Relaxed structures from a DFT study of Ge on N's site at the intrinsic stacking fault on (111) in BN (F-43m)

They can include metastable forms and reference structures, such as a clean host or a free molecule. Learned potentials proposed many of the starting structures, and made any amorphous part.

A guest at one site (B132GeN131, charge -1), relaxed in r2SCAN:
264
Lattice="7.6573 -4.4209 0 0 8.8419 0 0 0 22.9619" pbc="T T T"
N 3.829 -2.211 1.559
N 6.382 -2.211 1.561
N 0 0 1.559
N 2.552 0 1.559
N 5.105 -0.001 1.559
N 1.276 2.21 1.559
N 3.828 2.21 1.561
N 6.381 2.21 1.559
N 0 4.421 1.559
N 2.553 4.421 1.559
N 5.104 4.42 1.559
N 1.276 6.632 1.561
B 5.105 -2.948 2.075
B 1.276 -0.737 2.075
B 3.829 -0.737 2.074
B 6.381 -0.737 2.075
B 0 1.473 2.075
B 2.552 1.473 2.075
B 5.105 1.473 2.075
B 1.276 3.684 2.074
B 3.828 3.684 2.075
B 6.381 3.684 2.074
B 0 5.895 2.075
B 2.553 5.895 2.075
N 5.105 -2.948 3.636
N 1.276 -0.737 3.636
N 3.829 -0.737 3.636
N 6.381 -0.737 3.636
N 0 1.473 3.636
N 2.552 1.473 3.636
N 5.105 1.473 3.636
N 1.276 3.684 3.636
N 3.829 3.684 3.636
N 6.381 3.684 3.636
N 0 5.894 3.636
N 2.553 5.894 3.636
B 6.381 -3.685 4.154
B 2.552 -1.474 4.154
B 5.105 -1.474 4.154
B 1.276 0.736 4.154
B 3.829 0.736 4.154
B 6.381 0.736 4.154
B 0 2.947 4.154
B 2.552 2.947 4.154
B 5.105 2.947 4.154
B 1.276 5.157 4.154
B 3.829 5.157 4.154
B 0 7.368 4.154
N 6.381 -3.684 5.712
N 2.552 -1.474 5.712
N 5.105 -1.474 5.712
N 1.276 0.736 5.712
N 3.829 0.737 5.712
N 6.381 0.736 5.712
N 0 2.947 5.712
N 2.552 2.947 5.712
N 5.105 2.947 5.712
N 1.276 5.157 5.712
N 3.829 5.157 5.712
N 0 7.368 5.712
B 3.828 -2.211 6.232
B 6.381 -2.211 6.232
B 0 0 6.233
B 2.552 0 6.233
B 5.105 0 6.232
B 1.276 2.21 6.233
B 3.829 2.21 6.232
B 6.381 2.21 6.232
B 0 4.42 6.232
B 2.553 4.42 6.232
B 5.105 4.421 6.232
B 1.276 6.631 6.232
N 6.38 -2.21 7.787
N 0 -0.001 7.787
N 2.553 -0.001 7.787
N 5.105 0 7.787
N 1.276 2.21 7.787
N 3.83 2.211 7.787
N 6.381 2.21 7.787
N -0.001 4.42 7.787
N 2.553 4.42 7.787
N 5.105 4.421 7.787
N 1.276 6.63 7.787
N 3.828 6.631 7.787
B 5.104 -2.947 8.31
B 7.656 -2.947 8.31
B 3.829 -0.738 8.309
B 6.38 -0.737 8.31
B 2.553 1.474 8.31
B 5.106 1.474 8.31
B 1.276 3.684 8.309
B 3.83 3.684 8.31
B 6.38 3.683 8.309
B 0 5.893 8.31
B 2.552 5.893 8.31
B 1.276 8.104 8.31
N 7.655 -2.946 9.86
N 3.831 -0.738 9.86
N 6.379 -0.736 9.862
N 2.555 1.475 9.86
N 5.107 1.474 9.862
N 1.276 3.686 9.86
N 3.83 3.685 9.862
N 6.379 3.682 9.86
N 0 5.892 9.862
N 2.553 5.892 9.862
N 5.103 5.895 9.862
N 1.276 8.102 9.86
B 5.105 -1.474 10.394
B 1.276 0.736 10.389
B 3.833 0.734 10.389
B 6.381 0.736 10.395
B 5.105 2.947 10.394
B 7.653 2.944 10.389
B -0.001 2.952 10.389
B 2.553 2.952 10.389
B 1.276 5.158 10.394
B 3.829 5.157 10.395
B 6.376 5.155 10.389
B 2.556 7.365 10.389
N 7.654 -1.463 11.946
N 1.276 0.736 11.939
N 3.839 0.734 11.946
N 7.65 2.939 11.946
N 2.555 2.958 11.946
N 6.37 5.155 11.946
N 2.56 7.36 11.946
N 5.105 -1.474 11.962
N 6.381 0.736 11.961
N 5.105 2.947 11.962
N 1.276 5.157 11.962
N 3.829 5.157 11.961
B 7.633 -2.934 12.464
B 3.828 -0.737 12.495
B 6.379 -0.734 12.497
B 2.577 1.487 12.464
B 5.108 1.473 12.497
B 7.656 1.47 12.497
B 1.276 3.683 12.495
B 3.83 3.687 12.497
B 6.381 3.684 12.495
B 2.554 5.891 12.497
B 5.101 5.894 12.497
B 1.276 8.077 12.464
N 7.62 -2.926 13.994
N 2.589 1.495 13.994
N 1.276 8.062 13.994
N 3.829 -0.738 14.067
N 6.377 -0.732 14.065
N 5.111 1.474 14.065
N 7.654 1.467 14.065
N 1.276 3.685 14.067
N 3.832 3.689 14.065
N 6.38 3.683 14.067
N 2.555 5.888 14.065
N 5.098 5.895 14.065
B 1.276 0.736 14.368
B 5.106 -1.475 14.6
B 7.655 -1.469 14.596
B 3.834 0.736 14.596
B 6.381 0.736 14.599
B 5.104 2.946 14.6
B 7.654 2.942 14.596
B 2.555 2.952 14.596
B 1.276 5.159 14.6
B 3.829 5.157 14.599
B 6.375 5.157 14.596
B 2.555 7.363 14.596
N 5.112 -1.478 16.165
N 7.624 -1.398 16.171
Ge 1.276 0.736 16.176
N 3.911 0.728 16.171
N 6.381 0.736 16.167
N 5.098 2.943 16.165
N 7.609 2.88 16.171
N 2.586 3.023 16.171
N 6.299 5.149 16.171
N 1.276 5.165 16.165
N 3.829 5.157 16.167
N 2.601 7.301 16.171
B 6.379 -2.21 16.688
B 5.138 -0.002 16.684
B 7.642 0.029 16.684
B 3.83 2.211 16.688
B 6.363 2.182 16.684
B 5.072 4.419 16.684
B 2.567 4.45 16.684
B 1.276 6.629 16.688
B 3.847 6.603 16.684
B 2.751 -0.115 16.777
B 1.276 2.44 16.777
B 7.458 4.306 16.777
N 6.383 -2.212 18.263
N 2.603 -0.03 18.334
N 5.117 -0.006 18.271
N 7.656 0.013 18.271
N 3.826 2.209 18.263
N 6.37 2.202 18.271
N 1.276 2.269 18.334
N 2.554 4.434 18.271
N 5.093 4.415 18.271
N 7.607 4.391 18.334
N 1.276 6.634 18.263
N 3.84 6.623 18.271
B 7.654 -2.946 18.79
B 3.849 -0.749 18.818
B 6.387 -0.736 18.782
B 2.556 1.475 18.79
B 5.103 1.467 18.782
B 7.653 1.478 18.782
B 1.276 3.707 18.818
B 3.823 3.685 18.782
B 6.361 3.672 18.818
B 2.557 5.899 18.782
B 5.107 5.888 18.782
B 1.276 8.101 18.79
N 7.655 -2.946 20.365
N 3.846 -0.747 20.38
N 6.385 -0.738 20.358
N 2.555 1.475 20.365
N 5.102 1.47 20.358
N 7.656 1.478 20.358
N 1.276 3.703 20.38
N 3.824 3.683 20.358
N 6.364 3.674 20.38
N 2.554 5.899 20.358
N 5.108 5.891 20.358
N 1.276 8.102 20.365
B 2.556 -1.475 20.876
B 5.113 -1.479 20.88
B 1.276 0.736 20.871
B 3.831 0.734 20.876
B 6.381 0.736 20.869
B 5.097 2.942 20.88
B 7.654 2.946 20.876
B 0.001 2.95 20.876
B 2.551 2.95 20.876
B 1.276 5.166 20.88
B 3.829 5.157 20.869
B 6.379 5.155 20.876
N 2.553 -1.474 22.444
N 5.11 -1.477 22.446
N 1.276 0.736 22.442
N 3.829 0.736 22.444
N 6.381 0.736 22.44
N 0 2.948 22.444
N 2.552 2.948 22.444
N 5.1 2.944 22.446
N 7.656 2.947 22.444
N 1.276 5.163 22.446
N 3.829 5.157 22.44
N 6.38 5.157 22.444
B 3.83 -2.212 22.956
B 6.383 -2.212 22.959
B 0 0 22.956
B 2.553 0 22.956
B 5.106 -0.001 22.956
B 1.276 2.21 22.956
B 3.827 2.209 22.959
B 6.38 2.209 22.956
B 0 4.422 22.956
B 2.552 4.422 22.956
B 5.104 4.42 22.956
B 1.276 6.633 22.959

A guest at one site (B132GeN131, charge -1), relaxed in r2SCAN:
264
Lattice="7.6573 -4.4209 0 0 8.8419 0 0 0 22.9619" pbc="T T T"
B 2.75 -0.114 0.064
B 1.276 2.44 0.064
B 7.459 4.307 0.064
N 6.383 -2.211 1.554
N 2.602 -0.028 1.622
N 5.117 -0.005 1.562
N 7.656 0.014 1.562
N 3.826 2.21 1.554
N 6.37 2.203 1.562
N 1.276 2.268 1.622
N 2.554 4.435 1.562
N 5.093 4.416 1.562
N 7.607 4.393 1.622
N 1.276 6.634 1.554
N 3.839 6.624 1.562
B 7.654 -2.945 2.079
B 3.848 -0.748 2.108
B 6.387 -0.735 2.072
B 2.555 1.476 2.079
B 5.103 1.468 2.072
B 7.653 1.478 2.072
B 1.276 3.707 2.108
B 3.823 3.686 2.072
B 6.361 3.673 2.108
B 2.557 5.899 2.072
B 5.106 5.889 2.072
B 1.276 8.102 2.079
N 6.385 -0.738 3.648
N 5.102 1.471 3.648
N 7.656 1.478 3.648
N 3.824 3.683 3.648
N 2.553 5.899 3.648
N 5.108 5.892 3.648
N 7.655 -2.946 3.654
N 3.845 -0.746 3.67
N 2.555 1.475 3.654
N 1.276 3.703 3.67
N 6.364 3.675 3.67
N 1.276 8.103 3.654
B 2.556 -1.474 4.166
B 5.112 -1.478 4.17
B 1.276 0.737 4.161
B 3.831 0.734 4.166
B 6.381 0.737 4.159
B 5.097 2.943 4.17
B 7.654 2.947 4.166
B 0.001 2.951 4.166
B 2.551 2.951 4.166
B 1.276 5.167 4.17
B 3.829 5.158 4.159
B 6.379 5.155 4.166
N 6.38 -3.684 5.734
N 2.553 -1.474 5.734
N 5.11 -1.476 5.736
N 1.276 0.737 5.732
N 3.829 0.737 5.734
N 6.381 0.737 5.73
N 0 2.948 5.734
N 2.552 2.948 5.734
N 5.1 2.945 5.736
N 7.656 2.947 5.734
N 1.276 5.164 5.736
N 3.829 5.158 5.73
B 3.83 -2.211 6.246
B 6.383 -2.211 6.249
B 0 0 6.246
B 2.552 0 6.246
B 5.106 -0.001 6.246
B 1.276 2.211 6.246
B 3.827 2.21 6.249
B 6.38 2.21 6.246
B 0 4.423 6.246
B 2.552 4.423 6.246
B 5.104 4.42 6.246
B 1.276 6.634 6.249
N 3.829 -2.211 7.811
N 6.382 -2.211 7.813
N 0 0 7.811
N 2.552 0 7.811
N 5.105 0 7.811
N 1.276 2.211 7.811
N 3.828 2.21 7.813
N 6.38 2.21 7.811
N 0 4.422 7.811
N 2.552 4.422 7.811
N 5.104 4.421 7.811
N 1.276 6.633 7.813
B 5.105 -2.947 8.327
B 1.276 -0.736 8.327
B 3.829 -0.737 8.326
B 6.381 -0.737 8.327
B 0 1.474 8.327
B 2.552 1.474 8.327
B 5.105 1.474 8.327
B 1.276 3.685 8.326
B 3.828 3.684 8.327
B 6.381 3.684 8.326
B 0 5.895 8.327
B 2.552 5.895 8.327
N 5.105 -2.947 9.888
N 1.276 -0.736 9.888
N 3.829 -0.737 9.887
N 6.381 -0.736 9.888
N 0 1.474 9.888
N 2.552 1.474 9.888
N 5.105 1.474 9.888
N 1.276 3.684 9.887
N 3.828 3.684 9.888
N 6.381 3.684 9.887
N 0 5.895 9.888
N 2.552 5.895 9.888
B 6.381 -3.684 10.41
B 2.552 -1.473 10.41
B 5.105 -1.473 10.41
B 1.276 0.737 10.411
B 3.829 0.737 10.41
B 6.381 0.737 10.41
B 0 2.948 10.41
B 2.552 2.948 10.41
B 5.105 2.948 10.41
B 1.276 5.158 10.41
B 3.829 5.158 10.41
B 0 7.369 10.41
N 6.381 -3.684 11.981
N 2.552 -1.474 11.981
N 5.105 -1.473 11.981
N 1.276 0.737 11.981
N 3.829 0.737 11.981
N 6.381 0.737 11.981
N 0 2.948 11.981
N 2.553 2.948 11.981
N 5.105 2.948 11.981
N 1.276 5.158 11.981
N 3.829 5.158 11.981
N 0 7.368 11.981
B 5.104 -2.947 12.509
B 1.276 -0.737 12.509
B 3.828 -0.736 12.508
B 6.381 -0.736 12.509
B 0 1.474 12.509
B 2.552 1.474 12.509
B 5.105 1.474 12.509
B 1.276 3.684 12.508
B 3.829 3.685 12.509
B 6.381 3.685 12.508
B 0 5.894 12.509
B 2.552 5.894 12.509
N 5.104 -2.946 14.076
N 1.276 -0.737 14.076
N 3.828 -0.736 14.074
N 6.38 -0.736 14.076
N 0 1.474 14.076
N 2.553 1.474 14.076
N 5.106 1.475 14.076
N 1.276 3.683 14.074
N 3.83 3.685 14.076
N 6.382 3.685 14.074
N 0 5.894 14.076
N 2.552 5.894 14.076
B 6.38 -3.683 14.601
B 2.552 -1.474 14.601
B 5.102 -1.472 14.6
B 7.656 -1.473 14.601
B 1.276 0.737 14.602
B 3.829 0.738 14.601
B 6.381 0.737 14.603
B 2.553 2.948 14.601
B 5.108 2.949 14.6
B 1.276 5.155 14.6
B 3.829 5.158 14.603
B 0 7.368 14.601
N 6.379 -3.682 16.151
N 5.1 -1.47 16.15
N 7.655 -1.472 16.151
N 1.276 0.737 16.153
N 3.831 0.739 16.151
N 6.381 0.737 16.157
N 2.555 2.949 16.151
N 5.11 2.951 16.15
N 1.276 5.152 16.15
N 3.829 5.158 16.157
N 0 7.366 16.151
N 2.552 7.366 16.151
B 3.826 -2.21 16.681
B 6.373 -2.205 16.672
B 2.554 -0.001 16.677
B 5.103 0.002 16.681
B 7.656 -0.002 16.681
B 1.276 2.213 16.677
B 3.837 2.216 16.672
B 6.383 2.211 16.681
B 2.553 4.419 16.681
B 5.107 4.423 16.681
B 7.655 4.42 16.677
B 1.276 6.622 16.672
N 6.365 -2.201 18.213
N 2.558 -0.003 18.221
N 5.103 0.003 18.236
N 7.655 -0.003 18.236
N 1.276 2.217 18.221
N 3.845 2.22 18.213
N 6.385 2.211 18.236
N 2.554 4.418 18.236
N 5.107 4.424 18.236
N 7.652 4.418 18.221
N 1.276 6.613 18.213
N 3.825 6.632 18.236
B 7.632 -2.933 18.733
B 2.577 1.488 18.733
B 1.276 8.077 18.733
B 5.1 -2.943 18.761
B 3.826 -0.735 18.764
B 6.375 -0.735 18.761
B 5.109 1.478 18.761
B 1.276 3.681 18.764
B 3.834 3.686 18.761
B 6.384 3.686 18.764
B 0.001 5.889 18.761
B 2.551 5.889 18.761
N 7.618 -2.925 20.248
N 2.591 1.496 20.248
N 1.276 8.061 20.248
N 5.098 -2.944 20.319
N 3.828 -0.736 20.324
N 6.375 -0.732 20.319
N 5.111 1.477 20.319
N 7.656 1.467 20.319
N 1.276 3.684 20.324
N 3.834 3.689 20.319
N 6.381 3.685 20.324
N 2.553 5.888 20.319
B 1.276 0.737 20.607
B 7.653 -1.468 20.848
B 3.835 0.738 20.848
B 6.381 0.737 20.849
B 7.655 2.941 20.848
B 2.556 2.953 20.848
B 3.829 5.158 20.849
B 6.374 5.159 20.848
B 2.555 7.362 20.848
B 5.104 -1.473 20.853
B 5.105 2.948 20.853
B 1.276 5.158 20.853
N 5.111 -1.477 22.418
N 7.623 -1.398 22.423
Ge 1.276 0.737 22.42
N 3.911 0.729 22.424
N 6.381 0.737 22.419
N 5.098 2.944 22.418
N 7.609 2.88 22.423
N 2.587 3.023 22.424
N 1.276 5.166 22.418
N 3.829 5.158 22.419
N 6.298 5.15 22.423
N 2.601 7.301 22.423
B 6.379 -2.209 22.941
B 5.138 -0.001 22.936
B 7.642 0.03 22.936
B 3.831 2.212 22.941
B 6.363 2.183 22.936
B 5.071 4.42 22.936
B 2.568 4.451 22.936
B 1.276 6.629 22.941
B 3.847 6.604 22.936

A guest at one site (B132GeN131, charge -1), relaxed in r2SCAN:
264
Lattice="7.6573 -4.4209 0 0 8.8419 0 0 0 22.9619" pbc="T T T"
N 3.836 -2.215 1.54
N 6.347 -2.135 1.546
Ge 0.001 0 1.542
N 2.636 -0.008 1.546
N 5.106 0 1.541
N 6.334 2.142 1.546
N 3.823 2.206 1.54
N 1.311 2.286 1.546
N 0.001 4.428 1.54
N 2.553 4.421 1.541
N 5.023 4.413 1.546
N 1.325 6.563 1.546
B 5.103 -2.946 2.063
B 1.475 -0.851 2.148
B 3.863 -0.739 2.058
B 6.366 -0.707 2.058
B 5.087 1.445 2.058
B 2.555 1.475 2.063
B 0.001 1.702 2.148
B 6.184 3.569 2.148
B 1.292 3.714 2.058
B 3.796 3.682 2.058
B 0.001 5.892 2.063
B 2.571 5.866 2.058
N 5.108 -2.949 3.638
N 3.842 -0.743 3.646
N 6.38 -0.724 3.646
N 2.551 1.472 3.638
N 5.095 1.466 3.646
N 1.278 3.697 3.646
N 3.817 3.678 3.646
N 0.001 5.897 3.638
N 2.564 5.886 3.646
N 1.327 -0.766 3.706
N 0.001 1.531 3.706
N 6.332 3.655 3.706
B 6.379 -3.683 4.163
B 2.573 -1.485 4.191
B 5.112 -1.472 4.156
B 1.28 0.738 4.163
B 3.828 0.731 4.156
B 6.377 0.741 4.156
B 2.547 2.949 4.156
B 5.086 2.936 4.191
B 0.001 2.97 4.191
B 1.281 5.162 4.156
B 3.831 5.151 4.156
B 0.001 7.364 4.163
N 6.379 -3.683 5.738
N 5.11 -1.475 5.732
N 1.279 0.738 5.738
N 3.826 0.733 5.732
N 6.381 0.741 5.732
N 2.549 2.946 5.732
N 1.278 5.162 5.732
N 3.832 5.154 5.732
N 0.001 7.365 5.738
N 2.57 -1.483 5.754
N 5.089 2.937 5.754
N 0.001 2.966 5.754
B 0.001 0 6.245
B 5.106 0 6.243
B 2.553 4.421 6.243
B 3.837 -2.215 6.254
B 6.383 -2.208 6.25
B 2.555 -0.003 6.25
B 1.276 2.213 6.25
B 3.822 2.206 6.254
B 6.378 2.21 6.25
B 0.001 4.429 6.254
B 5.104 4.418 6.25
B 1.28 6.631 6.25
N 3.834 -2.214 7.82
N 6.382 -2.21 7.818
N 0.001 0 7.816
N 2.554 -0.001 7.818
N 5.106 0 7.814
N 1.277 2.211 7.818
N 3.824 2.207 7.82
N 6.381 2.21 7.818
N 0.001 4.426 7.82
N 2.553 4.421 7.814
N 5.105 4.42 7.818
N 1.278 6.631 7.818
B 5.107 -2.949 8.333
B 1.277 -0.737 8.329
B 3.831 -0.738 8.33
B 6.382 -0.736 8.33
B 0.001 1.473 8.329
B 2.552 1.472 8.333
B 5.104 1.473 8.33
B 1.277 3.685 8.33
B 3.828 3.683 8.33
B 6.382 3.684 8.329
B 0.001 5.896 8.333
B 2.554 5.894 8.33
N 5.106 -2.948 9.896
N 1.277 -0.737 9.895
N 3.83 -0.737 9.894
N 6.382 -0.737 9.894
N 0.001 1.473 9.895
N 2.552 1.473 9.896
N 5.105 1.473 9.894
N 1.277 3.684 9.894
N 3.829 3.684 9.894
N 6.382 3.684 9.895
N 0.001 5.895 9.896
N 2.554 5.894 9.894
B 6.382 -3.685 10.415
B 2.553 -1.474 10.414
B 5.106 -1.474 10.415
B 1.277 0.736 10.415
B 3.829 0.736 10.415
B 6.382 0.737 10.415
B 0.001 2.947 10.414
B 2.553 2.947 10.415
B 5.105 2.947 10.414
B 1.277 5.158 10.415
B 3.83 5.157 10.415
B 0.001 7.368 10.415
N 6.382 -3.684 11.989
N 2.553 -1.474 11.988
N 5.106 -1.474 11.988
N 1.277 0.736 11.989
N 3.829 0.736 11.988
N 6.382 0.737 11.988
N 0.001 2.947 11.988
N 2.553 2.947 11.988
N 5.106 2.947 11.988
N 1.277 5.157 11.988
N 3.829 5.157 11.988
N 0.001 7.368 11.989
B 5.106 -2.948 12.514
B 1.277 -0.737 12.514
B 3.829 -0.737 12.514
B 6.382 -0.737 12.514
B 0.001 1.473 12.514
B 2.553 1.473 12.514
B 5.106 1.473 12.514
B 1.277 3.684 12.514
B 3.829 3.684 12.514
B 6.382 3.684 12.514
B 0.001 5.894 12.514
B 2.553 5.894 12.514
N 5.105 -2.947 14.084
N 1.277 -0.737 14.083
N 3.829 -0.737 14.083
N 6.382 -0.737 14.083
N 0.001 1.473 14.083
N 2.553 1.473 14.084
N 5.106 1.473 14.083
N 1.277 3.684 14.083
N 3.829 3.684 14.083
N 6.382 3.684 14.083
N 0.001 5.894 14.084
N 2.553 5.894 14.083
B 6.382 -3.684 14.607
B 2.553 -1.474 14.607
B 5.105 -1.474 14.607
B 1.277 0.737 14.607
B 3.83 0.737 14.607
B 6.382 0.736 14.607
B 0.001 2.946 14.607
B 2.553 2.947 14.607
B 5.106 2.947 14.607
B 1.277 5.157 14.607
B 3.829 5.158 14.607
B 0.001 7.368 14.607
N 6.381 -3.684 16.161
N 2.552 -1.473 16.16
N 5.105 -1.473 16.162
N 1.277 0.737 16.161
N 3.83 0.737 16.162
N 6.382 0.735 16.162
N 0.001 2.946 16.16
N 2.554 2.948 16.162
N 5.106 2.948 16.16
N 1.277 5.156 16.162
N 3.828 5.158 16.162
N 0.001 7.368 16.161
B 3.827 -2.209 16.683
B 6.381 -2.21 16.684
B 0.001 0 16.685
B 2.554 0 16.684
B 5.106 0 16.686
B 1.278 2.211 16.684
B 3.832 2.212 16.683
B 6.382 2.209 16.684
B 0.001 4.417 16.683
B 2.553 4.421 16.686
B 5.105 4.421 16.684
B 1.277 6.63 16.684
N 3.824 -2.208 18.234
N 6.379 -2.21 18.235
N 0.001 0 18.237
N 2.555 0.001 18.235
N 5.106 0 18.241
N 1.279 2.211 18.235
N 3.834 2.213 18.234
N 6.382 2.208 18.235
N 0.001 4.415 18.234
N 2.553 4.421 18.241
N 5.104 4.422 18.235
N 1.277 6.629 18.235
B 5.097 -2.943 18.756
B 1.279 -0.738 18.761
B 3.828 -0.735 18.765
B 6.381 -0.74 18.765
B 0.001 1.476 18.761
B 2.561 1.478 18.756
B 5.108 1.474 18.765
B 1.278 3.681 18.765
B 3.831 3.686 18.765
B 6.38 3.683 18.761
B 0.001 5.885 18.756
B 2.551 5.895 18.765
N 5.089 -2.938 20.297
N 1.282 -0.74 20.305
N 3.828 -0.734 20.32
N 6.38 -0.74 20.32
N 0.001 1.479 20.305
N 2.57 1.483 20.297
N 5.109 1.473 20.32
N 1.279 3.681 20.32
N 3.831 3.687 20.32
N 6.377 3.681 20.305
N 0.001 5.875 20.297
N 2.549 5.894 20.32
B 6.357 -3.67 20.817
B 2.55 -1.472 20.848
B 5.1 -1.472 20.845
B 3.834 0.74 20.845
B 6.383 0.731 20.845
B 1.302 0.751 20.817
B 0.001 2.944 20.848
B 2.559 2.949 20.845
B 5.108 2.949 20.848
B 1.276 5.152 20.845
B 3.825 5.161 20.845
B 0.001 7.339 20.817
N 6.343 -3.662 22.332
N 1.316 0.759 22.332
N 0.001 7.323 22.332
N 2.553 -1.474 22.408
N 5.1 -1.47 22.403
N 3.836 0.739 22.403
N 6.381 0.729 22.403
N 0.001 2.947 22.408
N 5.106 2.947 22.408
N 2.559 2.951 22.403
N 1.278 5.15 22.403
N 3.823 5.16 22.403
B 0.001 0 22.691
B 3.829 -2.211 22.937
B 6.378 -2.205 22.932
B 2.56 0.001 22.932
B 5.106 0 22.933
B 1.281 2.215 22.932
B 3.83 2.21 22.937
B 6.379 2.204 22.932
B 0.001 4.42 22.937
B 2.553 4.421 22.933
B 5.099 4.422 22.932
B 1.279 6.625 22.932
